Relaxed structures: Pm-3m CsBr(110) on I-42d SiO2(101)

5 cells of CsBr(110) on 6 of SiO2(101), with [1-1-2] along [1-1-1]; the film is strained by +4.3% and −4.3% in the plane and +0.1% along its normal. The learned potential PET-MAD placed the film on the substrate, for up to three pairs of terminations. DFT then relaxed up to 6 Å on each side of the interface, with the rest of the substrate held and the rest of the film rigid, and the same atoms of each slab alone.

The interface (30 Br, 30 Cs, 120 O and 60 Si atoms), relaxed in r2SCAN+rVV10:
240
Lattice="4.8856 8.7825 0 -9.7713 8.7825 0 0 0 53.76" pbc="T T F"
O -1.415 1.872 7.431
O -6.301 10.654 7.431
O -1.415 10.654 7.431
O -8.23 9.135 8.737
O -3.345 9.135 8.737
O 1.541 9.135 8.737
Si -6.856 10.078 8.721
Si -1.97 10.078 8.721
Si 2.915 10.078 8.721
O -5.901 9.017 9.606
O -1.015 9.017 9.606
O 3.87 9.017 9.606
Si -9.269 8.67 9.803
Si -4.383 8.67 9.803
Si 0.502 8.67 9.803
O -2.301 2.355 9.985
O -7.187 11.137 9.985
O -2.301 11.137 9.985
O -4.326 7.13 10.319
O 0.56 7.13 10.319
O -4.326 15.913 10.319
O -8.851 9.673 11.411
O -3.965 9.673 11.411
O 0.92 9.673 11.411
O -1.382 5.454 11.497
Si -7.546 10.873 11.489
Si -2.661 10.873 11.489
Si 2.225 10.873 11.489
O -6.268 14.236 11.497
O -1.382 14.236 11.497
Si -5.044 6.505 11.649
Si -0.158 6.505 11.649
Si -5.044 15.288 11.649
O -3.102 3.451 12.217
O 1.783 3.451 12.217
O -3.102 12.234 12.217
O -1.496 1.501 12.441
O -5.634 7.806 12.432
O -0.749 7.806 12.432
O 4.137 7.806 12.432
O -6.381 10.284 12.441
O -1.496 10.284 12.441
Si -2.541 4.954 12.535
Si 2.345 4.954 12.535
O -3.843 5.884 12.508
O 1.043 5.884 12.508
Si -2.541 13.737 12.535
O -3.843 14.666 12.508
Si -0.246 0.529 12.621
Si -5.131 9.311 12.621
Si -0.246 9.311 12.621
O -1.916 5.099 14.016
O -9.244 9.49 14.016
O -4.358 9.49 14.016
O 0.527 9.49 14.016
O -6.801 13.881 14.016
O -1.916 13.881 14.016
Si 0 0.629 15.539
Si -2.443 5.02 15.539
Si 2.443 5.02 15.539
Si -4.886 9.411 15.539
Si 0 9.411 15.539
Si -2.443 13.803 15.539
O -3.664 3.969 15.608
O 1.221 3.969 15.608
O -6.107 8.36 15.608
O -1.221 8.36 15.608
O 3.664 8.36 15.608
O -3.664 12.751 15.608
O -0.527 2.066 16.046
O -2.97 6.458 16.046
O 1.916 6.458 16.046
O -5.413 10.849 16.046
O -0.527 10.849 16.046
O -2.97 15.24 16.046
O -1.221 4.555 16.484
O -8.55 8.947 16.484
O -3.664 8.947 16.484
O 1.221 8.947 16.484
O -6.107 13.338 16.484
O -1.221 13.338 16.484
Si 0 3.504 16.553
Si -7.328 7.895 16.553
Si -2.443 7.895 16.553
Si 2.443 7.895 16.553
Si -4.886 12.286 16.553
Si 0 12.286 16.553
O 0.527 3.425 18.076
O -6.801 7.816 18.076
O -1.916 7.816 18.076
O 2.97 7.816 18.076
O -4.358 12.208 18.076
O 0.527 12.208 18.076
Si 0 3.347 19.598
Si -7.328 7.738 19.598
Si -2.443 7.738 19.598
Si 2.443 7.738 19.598
Si -4.886 12.129 19.598
Si 0 12.129 19.598
O -1.221 2.295 19.668
O -3.664 6.687 19.668
O 1.221 6.687 19.668
O -6.107 11.078 19.668
O -1.221 11.078 19.668
O -3.664 15.469 19.668
O -0.527 4.784 20.106
O -7.856 9.175 20.106
O -2.97 9.175 20.106
O 1.916 9.175 20.106
O -5.413 13.567 20.106
O -0.527 13.567 20.106
O 1.221 2.882 20.544
O -6.107 7.273 20.544
O -1.221 7.273 20.544
O 3.664 7.273 20.544
O -3.664 11.664 20.544
O 1.221 11.664 20.544
Si -4.886 6.222 20.613
Si 0 6.222 20.613
Si -7.328 10.613 20.613
Si -2.443 10.613 20.613
Si 2.443 10.613 20.613
Si -4.886 15.004 20.613
O -1.916 1.752 22.136
O -4.358 6.143 22.136
O 0.527 6.143 22.136
O -6.801 10.534 22.136
O -1.916 10.534 22.136
O -4.358 14.926 22.136
O 0.862 9.873 23.462
Si -2.697 10.515 23.547
Si -4.897 6.092 23.645
Si -7.48 10.558 23.61
Si 2.325 10.584 23.602
O -1.179 13.76 23.62
Si 0.08 6.228 23.698
O -8.81 9.652 23.652
Si -4.796 14.884 23.7
O -3.845 9.433 23.756
O -3.167 12.019 23.817
O -6.001 13.826 23.83
O -1.175 5.256 23.936
O -7.895 12.059 24.03
O -2.861 3.288 24.13
O -5.545 7.497 24.084
O -0.443 7.727 24.129
O -5.306 16.306 24.21
Si -2.42 13.285 24.514
O -3.685 5.714 24.641
O 1.342 5.788 24.603
Si -0.042 9.207 24.602
O 3.335 9.814 24.563
O -6.324 9.989 24.574
O -3.527 14.437 24.628
Si -0.135 0.253 24.692
Si 2.477 4.622 24.698
Si -5.12 8.928 24.696
Si -2.43 4.699 24.777
O -1.501 10.195 24.764
O -1.736 12.686 25.883
O 0.648 9.331 26.007
O -4.768 8.764 26.248
O -9.393 9.089 26.198
O -6.832 13.14 26.22
O -2.042 4.524 26.336
Si -1.959 11.139 26.309
O -3.511 10.927 26.417
O -1.185 2.12 27.147
O 1.307 2.553 27.102
Si -2.173 3.316 27.426
Si -4.535 9.984 27.358
O -1.072 10.518 27.449
O -5.89 10.896 27.369
O 1.201 11.549 27.374
Si -7.042 11.993 27.361
Si 0.238 1.349 27.479
Si 0.544 10.039 27.513
O 0.961 9.072 28.625
O -3.949 9.59 28.724
O 0.339 0.729 28.89
Br -6.999 13.028 29.328
Br -1.789 4.181 29.433
Cs -1.698 7.859 29.387
Cs -0.648 13.5 29.989
Cs 2.992 8.321 30.529
Cs -7.544 9.264 30.949
Br -3.787 14.722 31.053
Cs -3.953 11.166 31.251
Br -0.509 10.367 31.364
Br -4.459 7.592 31.471
Br -0.154 0.159 33.895
Br 1.013 7.028 33.979
Cs -2.373 8.667 34.141
Br -6.153 10.658 34.056
Cs -6.457 6.952 34.223
Cs -5.446 14.177 34.203
Cs 0.3 3.626 34.257
Br -2.976 5.196 34.272
Cs 1.273 10.575 34.282
Br -2.219 12.293 34.301
Br -1.603 2.654 37.189
Br 2.306 4.411 37.189
Cs -1.114 6.167 37.189
Br -4.534 7.924 37.189
Cs 2.794 7.924 37.189
Cs -7.954 9.68 37.189
Br -0.626 9.68 37.189
Cs -4.046 11.437 37.189
Cs -0.137 13.193 37.189
Br -3.557 14.95 37.189
Cs 0.351 3.533 40.212
Br -3.069 5.289 40.212
Cs -6.489 7.046 40.212
Br 0.84 7.046 40.212
Cs -2.58 8.802 40.212
Br 4.748 8.802 40.212
Br -6 10.559 40.212
Cs 1.328 10.559 40.212
Br -2.091 12.315 40.212
Cs -5.511 14.072 40.212
Cs -1.11 6.167 43.245
Cs 2.798 7.923 43.245
Cs -7.95 9.68 43.245
Cs -4.041 11.436 43.245
Cs -0.133 13.193 43.245
Br -1.61 2.653 43.261
Br 2.298 4.409 43.261
Br -4.542 7.922 43.261
Br -0.633 9.679 43.261
Br -3.565 14.948 43.261
Cs 0.35 3.53 46.262
Br -3.071 5.285 46.281
Cs -6.49 7.043 46.262
Br 0.838 7.041 46.281
Cs -2.582 8.799 46.262
Br 4.746 8.798 46.281
Br -6.002 10.554 46.281
Cs 1.327 10.556 46.262
Br -2.093 12.311 46.281
Cs -5.513 14.069 46.262

The strained slab of Pm-3m CsBr(110) alone (30 Br and 30 Cs atoms), relaxed in r2SCAN+rVV10:
60
Lattice="4.8856 8.7825 0 -9.7713 8.7825 0 0 0 28.8" pbc="T T F"
Br -1.645 2.661 6.826
Br 2.263 4.418 6.826
Cs -1.157 6.175 6.834
Br -4.577 7.931 6.826
Cs 2.752 7.932 6.834
Cs -7.996 9.688 6.834
Br -0.668 9.687 6.826
Cs -4.088 11.445 6.834
Cs -0.179 13.201 6.834
Br -3.6 14.957 6.826
Br -3.112 5.296 9.848
Br 0.797 7.052 9.848
Br 4.705 8.809 9.848
Br -6.043 10.565 9.848
Br -2.134 12.322 9.848
Cs 0.309 3.54 9.857
Cs -6.531 7.053 9.857
Cs -2.622 8.809 9.857
Cs 1.286 10.566 9.857
Cs -5.554 14.079 9.857
Br -1.645 2.662 12.882
Br 2.263 4.418 12.882
Cs -1.157 6.175 12.882
Br -4.577 7.931 12.882
Cs 2.752 7.931 12.882
Cs -7.997 9.688 12.882
Br -0.668 9.688 12.882
Cs -4.088 11.444 12.882
Cs -0.18 13.201 12.882
Br -3.6 14.957 12.882
Cs 0.309 3.54 15.905
Br -3.111 5.297 15.905
Cs -6.531 7.053 15.905
Br 0.798 7.053 15.905
Cs -2.622 8.809 15.905
Br 4.706 8.809 15.905
Br -6.042 10.566 15.905
Cs 1.286 10.566 15.905
Br -2.134 12.322 15.905
Cs -5.554 14.079 15.905
Cs -1.152 6.174 18.939
Cs 2.756 7.931 18.939
Cs -7.992 9.687 18.939
Cs -4.084 11.444 18.939
Cs -0.175 13.2 18.939
Br -1.653 2.66 18.954
Br 2.256 4.417 18.954
Br -4.584 7.93 18.954
Br -0.676 9.686 18.954
Br -3.607 14.956 18.954
Cs 0.307 3.537 21.955
Br -3.113 5.292 21.974
Br 0.796 7.049 21.974
Cs -6.533 7.05 21.955
Cs -2.624 8.807 21.955
Br 4.704 8.805 21.974
Br -6.044 10.562 21.974
Cs 1.284 10.563 21.955
Br -2.136 12.318 21.974
Cs -5.556 14.076 21.955
